Relaxed structures from a DFT study of an adlayer of atomic Al on Ni(111)

They can include metastable forms and reference structures, such as a clean host or a free molecule. Learned potentials proposed many of the starting structures, and made any amorphous part.

A slab (Al13Ni64, net moment 31.4 μB), relaxed in rev-vdW-DF2 with the first 32 atoms held:
77
Lattice="9.8909 0 0 -4.9455 8.5658 0 0 0 22.5" pbc="T T F"
Ni 0 0 6
Ni 2.473 0 6
Ni 4.946 0 6
Ni 7.418 0 6
Ni -1.236 2.141 6
Ni 1.236 2.141 6
Ni 3.709 2.141 6
Ni 6.182 2.141 6
Ni -2.473 4.283 6
Ni 0 4.283 6
Ni 2.473 4.283 6
Ni 4.946 4.283 6
Ni -3.709 6.424 6
Ni -1.236 6.424 6
Ni 1.236 6.424 6
Ni 3.709 6.424 6
Ni 0 1.428 8.019
Ni 2.473 1.428 8.019
Ni 4.946 1.428 8.019
Ni 7.418 1.428 8.019
Ni -1.236 3.569 8.019
Ni 1.236 3.569 8.019
Ni 3.709 3.569 8.019
Ni 6.182 3.569 8.019
Ni -2.473 5.71 8.019
Ni 0 5.71 8.019
Ni 2.473 5.71 8.019
Ni 4.946 5.71 8.019
Ni -3.709 7.852 8.019
Ni -1.236 7.852 8.019
Ni 1.236 7.852 8.019
Ni 3.709 7.852 8.019
Ni 1.244 0.71 10.043
Ni 3.724 0.706 10.026
Ni 6.185 0.705 10.027
Ni 8.666 0.71 10.043
Ni 0.008 2.847 10.043
Ni 2.472 2.846 10.02
Ni 7.435 2.845 10.022
Ni 4.953 2.864 10.037
Ni -1.228 4.998 10.027
Ni 1.244 4.999 10.027
Ni 3.729 4.986 10.037
Ni 6.178 4.984 10.037
Ni -2.458 7.13 10.026
Ni 2.476 7.13 10.027
Ni 4.955 7.143 10.02
Ni 0.009 7.133 10.056
Ni 3.719 2.133 12.028
Ni 6.194 2.13 12.03
Ni -2.457 4.272 12.03
Ni 0.014 4.279 12.048
Ni 2.485 4.278 12.03
Ni -3.692 6.417 12.029
Ni 3.725 6.419 12.03
Ni -2.454 8.555 12.044
Ni 2.483 8.555 12.048
Ni 4.958 0.003 12.124
Ni -1.231 2.136 12.122
Ni 1.258 2.139 12.119
Ni -1.231 6.41 12.124
Ni 1.26 6.412 12.126
Ni -4.929 8.548 12.119
Ni 4.959 4.275 12.233
Al 4.949 1.661 14.049
Al 2.687 2.975 14.047
Al 7.221 2.958 14.048
Al -2.664 5.575 14.049
Al 2.698 5.591 14.048
Al 4.967 6.893 14.047
Al 1.365 0.646 14.119
Al 8.56 0.636 14.118
Al 0.009 2.975 14.118
Al 0.017 5.574 14.124
Al -1.341 7.906 14.126
Al 1.358 7.916 14.124
Al 4.96 4.275 14.816

A slab (Al13Ni64, net moment 31.4 μB), relaxed in rev-vdW-DF2 with the first 32 atoms held:
77
Lattice="9.8909 0 0 -4.9455 8.5658 0 0 0 22.5" pbc="T T F"
Ni 0 0 6
Ni 2.473 0 6
Ni 4.946 0 6
Ni 7.418 0 6
Ni -1.236 2.141 6
Ni 1.236 2.141 6
Ni 3.709 2.141 6
Ni 6.182 2.141 6
Ni -2.473 4.283 6
Ni 0 4.283 6
Ni 2.473 4.283 6
Ni 4.946 4.283 6
Ni -3.709 6.424 6
Ni -1.236 6.424 6
Ni 1.236 6.424 6
Ni 3.709 6.424 6
Ni 0 1.428 8.019
Ni 2.473 1.428 8.019
Ni 4.946 1.428 8.019
Ni 7.418 1.428 8.019
Ni -1.236 3.569 8.019
Ni 1.236 3.569 8.019
Ni 3.709 3.569 8.019
Ni 6.182 3.569 8.019
Ni -2.473 5.71 8.019
Ni 0 5.71 8.019
Ni 2.473 5.71 8.019
Ni 4.946 5.71 8.019
Ni -3.709 7.852 8.019
Ni -1.236 7.852 8.019
Ni 1.236 7.852 8.019
Ni 3.709 7.852 8.019
Ni 1.248 0.711 10.043
Ni 3.716 0.71 10.043
Ni 6.196 0.706 10.026
Ni 8.657 0.705 10.027
Ni 0.017 2.845 10.021
Ni 2.481 2.847 10.043
Ni 4.945 2.846 10.02
Ni 7.427 2.864 10.037
Ni -1.24 4.985 10.037
Ni 1.245 4.998 10.027
Ni 3.717 4.999 10.027
Ni 6.201 4.986 10.037
Ni -2.464 7.143 10.02
Ni 0.015 7.13 10.026
Ni 4.948 7.13 10.027
Ni 2.482 7.133 10.056
Ni -1.222 2.132 12.03
Ni 6.194 2.132 12.028
Ni 0.016 4.274 12.03
Ni 2.487 4.279 12.048
Ni 4.958 4.276 12.029
Ni -3.696 6.418 12.029
Ni -1.221 6.418 12.028
Ni -4.935 8.555 12.048
Ni 0.018 8.555 12.044
Ni 7.431 0.003 12.124
Ni 1.242 2.138 12.122
Ni 3.732 2.138 12.119
Ni 1.241 6.411 12.124
Ni 3.732 6.412 12.126
Ni -2.457 8.548 12.119
Ni -2.459 4.275 12.234
Al 7.429 1.661 14.049
Al -0.193 2.964 14.048
Al 5.163 2.969 14.047
Al -0.195 5.581 14.049
Al 5.167 5.585 14.048
Al -2.458 6.893 14.047
Al 1.14 0.64 14.118
Al 3.836 0.642 14.119
Al 2.486 2.975 14.118
Al 2.485 5.574 14.124
Al 1.134 7.91 14.126
Al 3.832 7.912 14.124
Al -2.458 4.275 14.816

A slab (Al13Ni64, net moment 31.4 μB), relaxed in rev-vdW-DF2 with the first 32 atoms held:
77
Lattice="9.8909 0 0 -4.9455 8.5658 0 0 0 22.5" pbc="T T F"
Ni 0 0 6
Ni 2.473 0 6
Ni 4.946 0 6
Ni 7.418 0 6
Ni -1.236 2.141 6
Ni 1.236 2.141 6
Ni 3.709 2.141 6
Ni 6.182 2.141 6
Ni -2.473 4.283 6
Ni 0 4.283 6
Ni 2.473 4.283 6
Ni 4.946 4.283 6
Ni -3.709 6.424 6
Ni -1.236 6.424 6
Ni 1.236 6.424 6
Ni 3.709 6.424 6
Ni 0 1.428 8.019
Ni 2.473 1.428 8.019
Ni 4.946 1.428 8.019
Ni 7.418 1.428 8.019
Ni -1.236 3.569 8.019
Ni 1.236 3.569 8.019
Ni 3.709 3.569 8.019
Ni 6.182 3.569 8.019
Ni -2.473 5.71 8.019
Ni 0 5.71 8.019
Ni 2.473 5.71 8.019
Ni 4.946 5.71 8.019
Ni -3.709 7.852 8.019
Ni -1.236 7.852 8.019
Ni 1.236 7.852 8.019
Ni 3.709 7.852 8.019
Ni 1.248 0.71 10.043
Ni 3.716 0.71 10.043
Ni 6.196 0.706 10.026
Ni 8.657 0.705 10.027
Ni 0.017 2.845 10.021
Ni 2.481 2.847 10.043
Ni 4.945 2.846 10.02
Ni 7.426 2.864 10.037
Ni -1.24 4.984 10.037
Ni 1.245 4.998 10.027
Ni 3.717 4.999 10.027
Ni 6.201 4.986 10.037
Ni -2.463 7.143 10.02
Ni 0.015 7.13 10.026
Ni 4.948 7.13 10.027
Ni 2.482 7.133 10.056
Ni -1.224 2.131 12.03
Ni 6.192 2.133 12.028
Ni 0.016 4.272 12.03
Ni 2.487 4.279 12.048
Ni 4.958 4.277 12.03
Ni -3.694 6.419 12.029
Ni -1.219 6.417 12.028
Ni -4.935 8.555 12.048
Ni 0.018 8.555 12.044
Ni 7.43 0.003 12.124
Ni 1.242 2.137 12.122
Ni 3.731 2.139 12.119
Ni 1.241 6.41 12.124
Ni 3.733 6.412 12.126
Ni -2.456 8.548 12.12
Ni -2.459 4.275 12.234
Al 7.423 1.661 14.05
Al -0.196 2.959 14.048
Al 5.16 2.974 14.047
Al -0.192 5.576 14.049
Al 5.17 5.59 14.048
Al -2.453 6.893 14.048
Al 1.142 0.637 14.118
Al 3.837 0.645 14.119
Al 2.482 2.976 14.118
Al 2.489 5.574 14.124
Al 1.132 7.906 14.126
Al 3.831 7.915 14.124
Al -2.458 4.274 14.815

A slab (Al14Ni64, net moment 33 μB), relaxed in rev-vdW-DF2 with the first 32 atoms held:
78
Lattice="9.8909 0 0 -4.9455 8.5658 0 0 0 22.5" pbc="T T F"
Ni 0 0 6
Ni 2.473 0 6
Ni 4.946 0 6
Ni 7.418 0 6
Ni -1.236 2.141 6
Ni 1.236 2.141 6
Ni 3.709 2.141 6
Ni 6.182 2.141 6
Ni -2.473 4.283 6
Ni 0 4.283 6
Ni 2.473 4.283 6
Ni 4.946 4.283 6
Ni -3.709 6.424 6
Ni -1.236 6.424 6
Ni 1.236 6.424 6
Ni 3.709 6.424 6
Ni 0 1.428 8.019
Ni 2.473 1.428 8.019
Ni 4.946 1.428 8.019
Ni 7.418 1.428 8.019
Ni -1.236 3.569 8.019
Ni 1.236 3.569 8.019
Ni 3.709 3.569 8.019
Ni 6.182 3.569 8.019
Ni -2.473 5.71 8.019
Ni 0 5.71 8.019
Ni 2.473 5.71 8.019
Ni 4.946 5.71 8.019
Ni -3.709 7.852 8.019
Ni -1.236 7.852 8.019
Ni 1.236 7.852 8.019
Ni 3.709 7.852 8.019
Ni 1.246 0.709 10.043
Ni 3.72 0.708 10.041
Ni 6.191 0.708 10.041
Ni 8.664 0.709 10.043
Ni 0.011 2.849 10.046
Ni 2.482 2.849 10.043
Ni 4.955 2.839 10.023
Ni 7.429 2.849 10.043
Ni -1.225 4.99 10.043
Ni 1.245 4.991 10.043
Ni 3.711 4.987 10.006
Ni 6.199 4.987 10.006
Ni -2.454 7.138 10.023
Ni 0.01 7.134 10.041
Ni 2.474 7.138 10.021
Ni 4.955 7.142 10.006
Ni 4.958 4.294 12.001
Ni 3.739 6.407 12
Ni 6.178 6.407 12.001
Ni -1.223 2.133 12.099
Ni 1.254 2.131 12.101
Ni 3.727 2.146 12.093
Ni 6.192 2.146 12.093
Ni 0.014 4.276 12.099
Ni 2.507 4.284 12.091
Ni 7.413 4.286 12.09
Ni -1.235 6.413 12.093
Ni 1.263 6.413 12.094
Ni -2.467 8.548 12.093
Ni 2.496 8.549 12.094
Ni 4.961 8.536 12.091
Ni 0.015 8.557 12.105
Al 4.956 5.704 14.007
Al 6.205 0.718 14.146
Al 4.954 3.11 14.083
Al -2.689 7.003 14.083
Al 2.709 7.002 14.075
Al 0.008 7.116 14.145
Al 1.222 0.647 14.174
Al 8.694 0.648 14.156
Al 3.702 0.718 14.151
Al 0.013 2.848 14.158
Al 2.524 2.901 14.174
Al 7.388 2.903 14.16
Al -1.293 4.999 14.16
Al 1.313 4.996 14.156

A slab (Al14Ni64, net moment 32.5 μB), relaxed in rev-vdW-DF2 with the first 32 atoms held:
78
Lattice="9.8909 0 0 -4.9455 8.5658 0 0 0 22.5" pbc="T T F"
Ni 0 0 6
Ni 2.473 0 6
Ni 4.946 0 6
Ni 7.418 0 6
Ni -1.236 2.141 6
Ni 1.236 2.141 6
Ni 3.709 2.141 6
Ni 6.182 2.141 6
Ni -2.473 4.283 6
Ni 0 4.283 6
Ni 2.473 4.283 6
Ni 4.946 4.283 6
Ni -3.709 6.424 6
Ni -1.236 6.424 6
Ni 1.236 6.424 6
Ni 3.709 6.424 6
Ni 0 1.428 8.019
Ni 2.473 1.428 8.019
Ni 4.946 1.428 8.019
Ni 7.418 1.428 8.019
Ni -1.236 3.569 8.019
Ni 1.236 3.569 8.019
Ni 3.709 3.569 8.019
Ni 6.182 3.569 8.019
Ni -2.473 5.71 8.019
Ni 0 5.71 8.019
Ni 2.473 5.71 8.019
Ni 4.946 5.71 8.019
Ni -3.709 7.852 8.019
Ni -1.236 7.852 8.019
Ni 1.236 7.852 8.019
Ni 3.709 7.852 8.019
Ni 3.716 0.71 10.049
Ni 6.182 0.714 10.025
Ni 8.67 0.715 10.024
Ni 0.007 2.851 10.043
Ni 4.954 2.851 10.043
Ni 7.426 2.852 10.04
Ni -1.23 4.992 10.04
Ni 1.244 4.982 10.024
Ni 3.717 4.982 10.026
Ni 6.19 4.992 10.04
Ni -2.465 7.133 10.043
Ni 0 7.138 10.025
Ni 2.481 7.133 9.987
Ni 4.962 7.139 10.025
Ni 1.246 0.711 10.05
Ni 2.48 2.848 10.05
Ni 1.265 6.426 12.001
Ni 3.705 6.427 12
Ni 2.485 8.54 12.001
Ni 1.246 2.136 12.106
Ni 3.722 2.135 12.104
Ni 6.197 2.12 12.093
Ni 8.664 2.121 12.092
Ni -2.461 4.276 12.105
Ni 0.022 4.285 12.092
Ni 2.484 4.294 12.093
Ni 4.947 4.285 12.094
Ni -1.211 6.422 12.093
Ni 6.181 6.422 12.094
Ni 0.028 8.549 12.093
Ni -2.461 8.558 12.104
Ni 4.941 8.551 12.093
Al 2.485 7.131 14.006
Al 7.434 1.158 14.081
Al 6.183 3.551 14.145
Al -2.457 5.718 14.145
Al 0.242 5.831 14.081
Al 4.732 5.834 14.076
Al -0.026 1.368 14.178
Al 2.484 1.421 14.169
Al 5 1.365 14.166
Al -1.205 3.551 14.152
Al 1.275 3.621 14.179
Al 3.694 3.621 14.164
Al -3.762 7.839 14.164
Al -1.156 7.835 14.166

A slab (Al14Ni64, net moment 32 μB), relaxed in rev-vdW-DF2 with the first 32 atoms held:
78
Lattice="9.8909 0 0 -4.9455 8.5658 0 0 0 22.5" pbc="T T F"
Ni 0 0 6
Ni 2.473 0 6
Ni 4.946 0 6
Ni 7.418 0 6
Ni -1.236 2.141 6
Ni 1.236 2.141 6
Ni 3.709 2.141 6
Ni 6.182 2.141 6
Ni -2.473 4.283 6
Ni 0 4.283 6
Ni 2.473 4.283 6
Ni 4.946 4.283 6
Ni -3.709 6.424 6
Ni -1.236 6.424 6
Ni 1.236 6.424 6
Ni 3.709 6.424 6
Ni 0 1.428 8.019
Ni 2.473 1.428 8.019
Ni 4.946 1.428 8.019
Ni 7.418 1.428 8.019
Ni -1.236 3.569 8.019
Ni 1.236 3.569 8.019
Ni 3.709 3.569 8.019
Ni 6.182 3.569 8.019
Ni -2.473 5.71 8.019
Ni 0 5.71 8.019
Ni 2.473 5.71 8.019
Ni 4.946 5.71 8.019
Ni -3.709 7.852 8.019
Ni -1.236 7.852 8.019
Ni 1.236 7.852 8.019
Ni 3.709 7.852 8.019
Ni 1.24 0.708 10.021
Ni 3.72 0.709 10.039
Ni 6.186 0.713 10.039
Ni 8.668 0.709 10.022
Ni 2.493 2.845 10.023
Ni 4.951 2.849 10.05
Ni 7.416 2.847 10.019
Ni 0.009 2.866 10.041
Ni -1.214 4.983 10.043
Ni 1.233 4.983 10.042
Ni 3.72 5.001 10.034
Ni 6.19 4.998 10.029
Ni -2.471 7.128 10.024
Ni 0.009 7.141 10.016
Ni 2.489 7.131 10.025
Ni 4.955 7.135 10.056
Ni -1.225 2.135 12.025
Ni 1.254 2.13 12.027
Ni -2.459 4.276 12.029
Ni 2.498 4.274 12.027
Ni -1.226 6.417 12.024
Ni 1.253 6.421 12.021
Ni -2.468 8.551 12.039
Ni 2.487 8.56 12.036
Ni 0.012 0.011 12.111
Ni 3.718 2.127 12.136
Ni 6.203 2.135 12.121
Ni 4.963 4.279 12.066
Ni -3.691 6.413 12.127
Ni 3.715 6.423 12.139
Ni 0.013 8.541 12.102
Ni 0.025 4.276 12.282
Al 0.009 1.694 14.049
Al 2.275 2.957 14.037
Al 7.627 2.966 14.046
Al -2.26 5.589 14.046
Al 2.265 5.593 14.037
Al 0.009 6.866 14.045
Al 3.614 0.601 14.104
Al 6.291 0.629 14.119
Al 4.953 2.961 14.132
Al 4.949 5.588 14.134
Al -3.6 7.927 14.127
Al 3.606 7.951 14.112
Al -0.011 4.281 14.881
Al 3.511 4.277 16.149

A slab (Al14Ni64, net moment 32 μB), relaxed in rev-vdW-DF2 with the first 32 atoms held:
78
Lattice="9.8909 0 0 -4.9455 8.5658 0 0 0 22.5" pbc="T T F"
Ni 0 0 6
Ni 2.473 0 6
Ni 4.946 0 6
Ni 7.418 0 6
Ni -1.236 2.141 6
Ni 1.236 2.141 6
Ni 3.709 2.141 6
Ni 6.182 2.141 6
Ni -2.473 4.283 6
Ni 0 4.283 6
Ni 2.473 4.283 6
Ni 4.946 4.283 6
Ni -3.709 6.424 6
Ni -1.236 6.424 6
Ni 1.236 6.424 6
Ni 3.709 6.424 6
Ni 0 1.428 8.019
Ni 2.473 1.428 8.019
Ni 4.946 1.428 8.019
Ni 7.418 1.428 8.019
Ni -1.236 3.569 8.019
Ni 1.236 3.569 8.019
Ni 3.709 3.569 8.019
Ni 6.182 3.569 8.019
Ni -2.473 5.71 8.019
Ni 0 5.71 8.019
Ni 2.473 5.71 8.019
Ni 4.946 5.71 8.019
Ni -3.709 7.852 8.019
Ni -1.236 7.852 8.019
Ni 1.236 7.852 8.019
Ni 3.709 7.852 8.019
Ni 1.252 0.703 10.025
Ni 3.713 0.702 10.034
Ni 6.191 0.712 10.05
Ni 8.659 0.71 10.039
Ni 0.004 2.846 10.016
Ni 4.967 2.844 10.023
Ni 7.43 2.848 10.039
Ni 2.486 2.865 10.041
Ni -1.225 5 10.024
Ni 1.261 4.985 10.043
Ni 3.706 4.984 10.041
Ni 6.191 4.997 10.021
Ni 0.004 7.131 10.029
Ni 2.48 7.144 10.02
Ni 4.958 7.129 10.022
Ni -2.463 7.132 10.056
Ni 1.252 2.129 12.02
Ni 3.734 2.125 12.027
Ni -2.455 4.287 12.039
Ni 0.014 4.276 12.024
Ni 4.967 4.275 12.028
Ni 1.25 6.416 12.03
Ni 3.722 6.419 12.025
Ni -4.931 8.556 12.036
Ni -1.205 2.141 12.103
Ni 6.202 2.143 12.136
Ni -1.215 6.413 12.127
Ni 6.18 6.409 12.111
Ni 2.491 8.55 12.121
Ni -2.465 8.561 12.139
Ni 0.014 8.554 12.066
Ni 2.494 4.266 12.28
Al 2.477 1.667 14.036
Al 0.245 2.979 14.045
Al 4.763 2.979 14.04
Al 0.211 5.583 14.047
Al 2.479 6.901 14.047
Al 6.096 0.657 14.132
Al 8.783 0.659 14.119
Al 7.474 2.994 14.104
Al -2.484 5.578 14.128
Al 4.72 5.574 14.05
Al -3.842 7.894 14.112
Al -1.125 7.908 14.134
Al 2.47 4.293 14.88
Al 4.234 1.244 16.148

A slab (Al16Ni64, net moment 31.6 μB), relaxed in rev-vdW-DF2 with the first 32 atoms held:
80
Lattice="9.8909 0 0 -4.9455 8.5658 0 0 0 22.5" pbc="T T F"
Ni 0 0 6
Ni 2.473 0 6
Ni 4.946 0 6
Ni 7.418 0 6
Ni -1.236 2.141 6
Ni 1.236 2.141 6
Ni 3.709 2.141 6
Ni 6.182 2.141 6
Ni -2.473 4.283 6
Ni 0 4.283 6
Ni 2.473 4.283 6
Ni 4.946 4.283 6
Ni -3.709 6.424 6
Ni -1.236 6.424 6
Ni 1.236 6.424 6
Ni 3.709 6.424 6
Ni 0 1.428 8.019
Ni 2.473 1.428 8.019
Ni 4.946 1.428 8.019
Ni 7.418 1.428 8.019
Ni -1.236 3.569 8.019
Ni 1.236 3.569 8.019
Ni 3.709 3.569 8.019
Ni 6.182 3.569 8.019
Ni -2.473 5.71 8.019
Ni 0 5.71 8.019
Ni 2.473 5.71 8.019
Ni 4.946 5.71 8.019
Ni -3.709 7.852 8.019
Ni -1.236 7.852 8.019
Ni 1.236 7.852 8.019
Ni 3.709 7.852 8.019
Ni 1.246 0.708 10.032
Ni 3.719 0.708 10.032
Ni 6.192 0.708 10.032
Ni 8.665 0.708 10.032
Ni 0.01 2.85 10.032
Ni 4.955 2.85 10.032
Ni 7.428 2.85 10.032
Ni 2.483 2.85 10.032
Ni -1.227 4.991 10.032
Ni 1.247 4.991 10.032
Ni 3.719 4.991 10.033
Ni 6.191 4.991 10.033
Ni -2.463 7.132 10.032
Ni 0.01 7.132 10.032
Ni 2.483 7.132 10.033
Ni 4.955 7.132 10.032
Ni -1.223 2.134 12.081
Ni 1.25 2.134 12.081
Ni 3.722 2.134 12.081
Ni 6.194 2.134 12.081
Ni -2.459 4.275 12.081
Ni 0.013 4.276 12.081
Ni 2.484 4.276 12.082
Ni 4.958 4.274 12.083
Ni -3.696 6.418 12.082
Ni -1.224 6.417 12.081
Ni 1.249 6.416 12.082
Ni 3.723 6.418 12.083
Ni -4.932 8.558 12.081
Ni -2.459 8.558 12.08
Ni 0.013 8.558 12.081
Ni 2.486 8.559 12.081
Al 1.248 0.707 14.139
Al 3.72 0.707 14.137
Al 6.193 0.707 14.138
Al 8.666 0.707 14.138
Al 0.011 2.849 14.137
Al 2.484 2.849 14.138
Al 4.957 2.849 14.14
Al 7.429 2.849 14.137
Al -1.225 4.99 14.138
Al 1.248 4.99 14.142
Al 3.721 4.99 14.132
Al 6.193 4.99 14.132
Al -2.462 7.132 14.139
Al 0.011 7.132 14.138
Al 2.484 7.131 14.133
Al 4.957 7.132 14.141

A slab (Al16Ni64, net moment 30.3 μB), relaxed in rev-vdW-DF2 with the first 32 atoms held:
80
Lattice="9.8909 0 0 -4.9455 8.5658 0 0 0 22.5" pbc="T T F"
Ni 0 0 6
Ni 2.473 0 6
Ni 4.946 0 6
Ni 7.418 0 6
Ni -1.236 2.141 6
Ni 1.236 2.141 6
Ni 3.709 2.141 6
Ni 6.182 2.141 6
Ni -2.473 4.283 6
Ni 0 4.283 6
Ni 2.473 4.283 6
Ni 4.946 4.283 6
Ni -3.709 6.424 6
Ni -1.236 6.424 6
Ni 1.236 6.424 6
Ni 3.709 6.424 6
Ni 0 1.428 8.019
Ni 2.473 1.428 8.019
Ni 4.946 1.428 8.019
Ni 7.418 1.428 8.019
Ni -1.236 3.569 8.019
Ni 1.236 3.569 8.019
Ni 3.709 3.569 8.019
Ni 6.182 3.569 8.019
Ni -2.473 5.71 8.019
Ni 0 5.71 8.019
Ni 2.473 5.71 8.019
Ni 4.946 5.71 8.019
Ni -3.709 7.852 8.019
Ni -1.236 7.852 8.019
Ni 1.236 7.852 8.019
Ni 3.709 7.852 8.019
Ni 1.246 0.708 10.034
Ni 3.719 0.708 10.034
Ni 6.191 0.708 10.034
Ni 8.664 0.708 10.034
Ni 0.009 2.85 10.034
Ni 2.482 2.85 10.034
Ni 4.955 2.85 10.034
Ni 7.427 2.85 10.035
Ni -1.227 4.992 10.034
Ni 1.246 4.992 10.034
Ni 3.718 4.991 10.034
Ni 6.191 4.992 10.034
Ni -2.463 7.133 10.034
Ni 0.009 7.133 10.035
Ni 2.482 7.133 10.034
Ni 4.955 7.133 10.035
Ni -1.22 2.132 12.089
Ni 1.252 2.132 12.088
Ni 3.726 2.131 12.088
Ni 6.198 2.131 12.089
Ni -2.456 4.274 12.089
Ni 0.017 4.274 12.089
Ni 2.489 4.274 12.088
Ni 4.962 4.273 12.088
Ni -3.692 6.415 12.09
Ni -1.22 6.415 12.09
Ni 1.253 6.415 12.091
Ni 3.726 6.414 12.089
Ni -4.929 8.556 12.089
Ni -2.456 8.556 12.088
Ni 0.017 8.556 12.09
Ni 2.489 8.556 12.089
Al 0.013 1.42 14.149
Al 2.486 1.42 14.142
Al 7.431 1.42 14.145
Al -1.224 3.562 14.146
Al 1.249 3.562 14.145
Al 3.722 3.562 14.143
Al 6.195 3.561 14.145
Al 0.013 5.703 14.148
Al 2.486 5.703 14.15
Al 4.958 5.703 14.146
Al -3.696 7.845 14.146
Al -1.224 7.845 14.147
Al 3.722 7.844 14.145
Al 4.958 1.42 14.15
Al -2.46 5.703 14.152
Al 1.249 7.844 14.151

A slab (Ni64, net moment 39.7 μB), relaxed in rev-vdW-DF2 with the first 32 atoms held:
64
Lattice="9.8909 0 0 -4.9455 8.5658 0 0 0 22.5" pbc="T T F"
Ni 0 0 6
Ni 2.473 0 6
Ni 4.946 0 6
Ni 7.418 0 6
Ni -1.236 2.141 6
Ni 1.236 2.141 6
Ni 3.709 2.141 6
Ni 6.182 2.141 6
Ni -2.473 4.283 6
Ni 0 4.283 6
Ni 2.473 4.283 6
Ni 4.946 4.283 6
Ni -3.709 6.424 6
Ni -1.236 6.424 6
Ni 1.236 6.424 6
Ni 3.709 6.424 6
Ni 0 1.428 8.019
Ni 2.473 1.428 8.019
Ni 4.946 1.428 8.019
Ni 7.418 1.428 8.019
Ni -1.236 3.569 8.019
Ni 1.236 3.569 8.019
Ni 3.709 3.569 8.019
Ni 6.182 3.569 8.019
Ni -2.473 5.71 8.019
Ni 0 5.71 8.019
Ni 2.473 5.71 8.019
Ni 4.946 5.71 8.019
Ni -3.709 7.852 8.019
Ni -1.236 7.852 8.019
Ni 1.236 7.852 8.019
Ni 3.709 7.852 8.019
Ni 1.24 0.712 10.033
Ni 3.713 0.711 10.032
Ni 6.186 0.712 10.033
Ni 8.658 0.712 10.033
Ni 0.004 2.853 10.033
Ni 2.477 2.853 10.033
Ni 4.949 2.853 10.033
Ni 7.422 2.853 10.033
Ni -1.232 4.994 10.033
Ni 1.24 4.994 10.033
Ni 3.713 4.994 10.033
Ni 6.186 4.994 10.033
Ni -2.469 7.136 10.033
Ni 0.004 7.136 10.033
Ni 2.476 7.136 10.033
Ni 4.949 7.136 10.033
Ni -1.233 2.139 12.029
Ni 1.24 2.139 12.028
Ni 3.713 2.141 12.029
Ni 6.185 2.139 12.028
Ni -2.469 4.281 12.029
Ni 0.004 4.281 12.029
Ni 2.476 4.281 12.029
Ni 4.949 4.281 12.029
Ni -3.705 6.422 12.029
Ni -1.233 6.422 12.028
Ni 1.24 6.422 12.029
Ni 3.713 6.422 12.029
Ni -4.942 8.564 12.029
Ni -2.47 8.563 12.029
Ni 0.005 8.563 12.029
Ni 2.476 8.564 12.029
